Relaxed surfaces of GdVO4 (I41/amd)

Miller indices refer to the conventional cell with roughly a = 7.2 Å, c = 6.3 Å. A slab's termination, or an adsorbate's site, needn't be the most stable one. Unless it was free, the lattice is the bulk crystal's, which may come from another functional.

A (100) slab (4 Gd, 16 O and 4 V atoms), relaxed in RPBE:
24
Lattice="6.4178 0 0 0 7.3635 0 0 0 21.7294" pbc="T T F"
O 0.356 1.841 7.751
O 6.062 5.523 7.751
O 4.479 0.51 8.901
O 4.479 3.171 8.901
O 1.939 4.192 8.902
O 1.939 6.853 8.902
V 5.617 1.841 8.961
V 0.8 5.523 8.961
Gd 2.371 1.841 9.123
Gd 4.047 5.523 9.123
O 0.283 1.841 10.366
O 6.135 5.523 10.366
O 2.926 1.841 11.363
O 3.492 5.523 11.363
Gd 0.838 1.841 12.607
Gd 5.579 5.523 12.607
O 5.147 0.51 12.828
V 4.009 1.841 12.768
O 5.147 3.172 12.828
O 1.27 4.192 12.828
V 2.408 5.523 12.769
O 1.27 6.853 12.828
O 2.853 1.841 13.979
O 3.565 5.523 13.979

A (100) slab with CO added as an adsorbate (1 C, 4 Gd, 17 O and 4 V atoms), relaxed in RPBE with the first 12 atoms held:
26
Lattice="6.4178 0 0 0 7.3635 0 0 0 21.7294" pbc="T T F"
O 0.356 1.841 6.501
O 6.062 5.523 6.501
O 4.479 0.51 7.651
V 5.617 1.841 7.711
O 4.479 3.171 7.651
O 1.939 4.192 7.652
V 0.8 5.523 7.711
O 1.939 6.853 7.652
Gd 2.371 1.841 7.873
Gd 4.047 5.523 7.873
O 0.283 1.841 9.116
O 6.135 5.523 9.116
O 2.915 1.842 10.11
O 3.492 5.524 10.119
Gd 5.595 5.524 11.342
Gd 0.845 1.842 11.384
O 5.159 0.506 11.534
V 4.03 1.842 11.487
O 5.159 3.179 11.535
V 2.425 5.524 11.534
O 1.288 4.194 11.601
O 1.287 6.853 11.599
O 2.923 1.841 12.739
O 3.591 5.525 12.739
C 0.345 1.862 14.299
O 0.29 1.882 15.434

A (100) slab with H2O added as an adsorbate (4 Gd, 2 H, 17 O and 4 V atoms), relaxed in RPBE with the first 12 atoms held:
27
Lattice="6.4178 0 0 0 7.3635 0 0 0 21.7294" pbc="T T F"
O 0.356 1.841 6.501
O 6.062 5.523 6.501
O 4.479 0.51 7.651
V 5.617 1.841 7.711
O 4.479 3.171 7.651
O 1.939 4.192 7.652
V 0.8 5.523 7.711
O 1.939 6.853 7.652
Gd 2.371 1.841 7.873
Gd 4.047 5.523 7.873
O 0.283 1.841 9.116
O 6.135 5.523 9.116
O 2.921 1.828 10.118
O 3.509 5.532 10.127
Gd 0.814 1.844 11.336
Gd 5.583 5.512 11.398
V 3.984 1.835 11.533
O 1.262 4.18 11.493
V 2.379 5.521 11.488
O 1.253 6.856 11.534
O 5.123 0.509 11.611
O 5.119 3.164 11.585
O 2.816 1.839 12.741
O 3.449 5.512 12.777
O 5.874 5.485 13.981
H 4.916 5.605 14.151
H 6.331 6.2 14.45
